Relaxed structures: P-6m2 MoP(0001) on Fm-3m CeO2(111)

4 cells of MoP(0001) on 3 of CeO2(111), with [11-20] along [1-21]; the film is strained by +2.8% and +2.8% in the plane and −1.7% along its normal. The learned potential PET-MAD placed the film on the substrate, for up to three pairs of terminations. DFT then relaxed up to 6 Å on each side of the interface, with the rest of the substrate held and the rest of the film rigid, and the same atoms of each slab alone.

The interface (18 Ce, 16 Mo, 36 O and 16 P atoms), relaxed in r2SCAN+rVV10:
86
Lattice="0 6.6408 0 -5.7511 -3.3204 0 0 0 43.2" pbc="T T F"
O -3.83 0.001 6.567
O -5.747 3.322 6.567
O -1.913 3.322 6.567
Ce -5.749 1.106 7.322
Ce -1.915 1.106 7.322
Ce -3.832 4.427 7.322
O -5.749 -1.106 8.121
O -1.915 -1.106 8.121
O -3.832 2.215 8.121
O -3.833 -2.213 9.642
O -5.75 1.108 9.642
O -1.916 1.108 9.642
Ce -1.919 -1.105 10.438
Ce -3.836 2.216 10.438
Ce -0.002 2.216 10.438
O -3.834 0 11.212
O 0 0 11.212
O -1.917 3.32 11.212
O -1.917 -1.107 12.775
O -3.834 2.214 12.775
O 0 2.214 12.775
Ce -3.834 0 13.557
Ce 0 0 13.557
Ce -1.917 3.32 13.557
O -3.834 -2.214 14.34
O -1.917 1.107 14.34
O 0 4.427 14.34
O -3.834 0 15.905
O 0 0 15.905
O -1.917 3.32 15.905
Ce -3.834 -2.214 16.688
Ce -1.917 1.107 16.688
Ce 0 4.427 16.688
O -1.917 -1.107 17.47
O -3.834 2.214 17.47
O 0 2.214 17.47
O -3.837 -2.213 19.051
O -1.917 1.111 19.072
O 0 4.425 19.068
Ce -1.91 -1.101 19.797
Ce -3.842 2.22 19.798
Ce -0.004 2.207 19.806
O -3.831 -0.028 20.667
O -5.73 3.322 20.669
O -1.948 3.353 20.672
O -0.068 2.211 22.248
O -1.847 -1.061 22.318
O -3.844 2.187 22.268
Ce -3.843 -0.03 22.908
Ce -1.955 3.355 22.915
Ce -5.706 3.327 22.956
O -3.853 -2.17 23.809
O -5.584 0.869 24.228
O -1.981 1.358 24.341
Mo -4.011 -1.884 25.78
Mo -1.293 0.14 25.822
Mo -4.101 1.237 25.78
Mo -0.83 3.038 25.77
P -2.982 3.05 27.117
P -0.242 4.874 27.225
P -3.079 -0.266 27.291
P -0.093 1.421 27.334
Mo -3.999 1.456 28.829
Mo -1.124 3.112 28.832
Mo -3.958 -1.924 28.868
Mo -1.141 -0.213 28.872
P -3.052 -0.218 30.413
P -0.155 1.443 30.411
P -3.022 3.075 30.406
P -0.16 4.759 30.4
Mo -3.992 -1.887 31.96
Mo -1.117 -0.226 31.96
Mo -3.992 1.434 31.96
Mo -1.117 3.094 31.96
P -3.034 -0.226 33.525
P -0.159 1.434 33.525
P -3.034 3.095 33.525
P -0.159 4.755 33.525
Mo -3.992 -1.889 35.099
Mo -1.116 -0.229 35.099
Mo -3.992 1.431 35.099
Mo -1.116 3.091 35.099
P -3.033 -0.23 36.625
P -0.157 1.43 36.625
P -3.033 3.09 36.625
P -0.157 4.75 36.625

The strained slab of P-6m2 MoP(0001) alone (16 Mo and 16 P atoms), relaxed in r2SCAN+rVV10:
32
Lattice="0 6.6408 0 -5.7511 -3.3204 0 0 0 24" pbc="T T F"
Mo -4.001 -1.877 6.631
Mo -1.126 -0.217 6.631
Mo -4.001 1.443 6.631
Mo -1.126 3.103 6.631
P -3.043 -0.218 7.986
P -0.168 1.442 7.986
P -3.043 3.103 7.986
P -0.168 4.763 7.986
Mo -4.001 -1.877 9.639
Mo -1.126 -0.217 9.639
Mo -4.001 1.443 9.639
Mo -1.126 3.104 9.639
P -3.043 -0.218 11.183
P -0.168 1.442 11.183
P -3.043 3.103 11.183
P -0.168 4.763 11.183
Mo -4.002 -1.878 12.749
Mo -1.126 -0.217 12.749
Mo -4.002 1.443 12.749
Mo -1.126 3.103 12.749
P -3.044 -0.217 14.314
P -0.169 1.443 14.314
P -3.044 3.104 14.314
P -0.169 4.764 14.314
Mo -4.002 -1.88 15.888
Mo -1.126 -0.22 15.888
Mo -4.002 1.44 15.888
Mo -1.126 3.1 15.888
P -3.042 -0.222 17.415
P -0.167 1.439 17.415
P -3.042 3.099 17.415
P -0.167 4.759 17.415

The interface (18 Ce, 16 Mo, 36 O and 16 P atoms), relaxed in r2SCAN+rVV10:
86
Lattice="0 6.6408 0 -5.7511 -3.3204 0 0 0 43.2" pbc="T T F"
O -3.83 0.001 6.531
O -5.747 3.322 6.531
O -1.913 3.322 6.531
Ce -5.749 1.106 7.286
Ce -1.915 1.106 7.286
Ce -3.832 4.427 7.286
O -5.749 -1.106 8.084
O -1.915 -1.106 8.084
O -3.832 2.215 8.084
O -3.833 -2.213 9.605
O -5.75 1.108 9.605
O -1.916 1.108 9.605
Ce -1.919 -1.105 10.401
Ce -3.836 2.216 10.401
Ce -0.002 2.216 10.401
O -3.834 0 11.175
O 0 0 11.175
O -1.917 3.32 11.175
O -1.917 -1.107 12.738
O -3.834 2.214 12.738
O 0 2.214 12.738
Ce -3.834 0 13.521
Ce 0 0 13.521
Ce -1.917 3.32 13.521
O -3.834 -2.214 14.303
O -1.917 1.107 14.303
O 0 4.427 14.303
O -3.834 0 15.869
O 0 0 15.869
O -1.917 3.32 15.869
Ce -3.834 -2.214 16.651
Ce -1.917 1.107 16.651
Ce 0 4.427 16.651
O -1.917 -1.107 17.434
O -3.834 2.214 17.434
O 0 2.214 17.434
O -3.834 -2.213 19.037
O -1.917 1.107 18.987
O 0 4.427 18.989
Ce -5.745 -1.11 19.786
Ce -1.923 -1.11 19.786
Ce -3.834 2.221 19.786
O -0.074 -0.04 20.575
O -3.832 0.085 20.575
O -1.845 3.276 20.575
O -5.588 -1.189 22.142
O -3.844 2.397 22.142
O -2.071 5.435 22.141
Ce -3.837 0.12 22.891
Ce -1.813 3.264 22.891
Ce -0.102 6.58 22.891
O -1.917 1.107 23.368
O 0 4.428 23.445
O -3.834 -2.209 24.277
P -0.973 -0.515 25.806
P -3.799 1.107 25.806
P -0.982 2.743 25.803
P -3.834 -2.208 25.865
Mo -4.819 -0.519 27.343
Mo -4.807 2.739 27.343
Mo -1.881 4.436 27.343
Mo -1.917 1.113 27.392
P -3.836 -2.21 28.892
P -0.958 -0.547 28.941
P -3.835 1.106 28.941
P -0.965 2.771 28.945
Mo -4.79 -0.554 30.484
Mo -1.92 1.109 30.497
Mo -4.789 2.777 30.483
Mo -1.925 4.436 30.484
P -3.835 -2.209 32.052
P -0.96 -0.549 32.052
P -3.835 1.111 32.052
P -0.96 2.772 32.052
Mo -4.793 -0.548 33.606
Mo -1.918 1.113 33.606
Mo -4.793 2.773 33.606
Mo -1.918 4.433 33.606
P -3.832 -2.205 35.25
P -0.956 -0.545 35.25
P -3.832 1.115 35.25
P -0.956 2.776 35.25
Mo -4.79 -0.547 36.636
Mo -1.914 1.113 36.636
Mo -4.79 2.774 36.636
Mo -1.914 4.434 36.636

The strained slab of P-6m2 MoP(0001) alone (16 Mo and 16 P atoms), relaxed in r2SCAN+rVV10:
32
Lattice="0 6.6408 0 -5.7511 -3.3204 0 0 0 24" pbc="T T F"
P -3.836 -2.204 6.618
P -0.96 -0.544 6.618
P -3.836 1.116 6.618
P -0.96 2.776 6.618
Mo -4.794 -0.544 8.115
Mo -1.918 1.116 8.115
Mo -4.794 2.777 8.115
Mo -1.919 4.437 8.115
P -3.837 -2.206 9.724
P -0.961 -0.545 9.724
P -3.837 1.115 9.724
P -0.961 2.775 9.724
Mo -4.795 -0.544 11.265
Mo -1.919 1.116 11.265
Mo -4.795 2.776 11.265
Mo -1.919 4.436 11.265
P -3.836 -2.205 12.832
P -0.961 -0.544 12.832
P -3.836 1.116 12.832
P -0.961 2.776 12.832
Mo -4.794 -0.543 14.386
Mo -1.919 1.117 14.386
Mo -4.794 2.777 14.386
Mo -1.919 4.437 14.386
P -3.833 -2.201 16.029
P -0.957 -0.541 16.029
P -3.833 1.12 16.029
P -0.957 2.78 16.029
Mo -4.791 -0.542 17.415
Mo -1.915 1.118 17.415
Mo -4.791 2.778 17.415
Mo -1.915 4.438 17.415
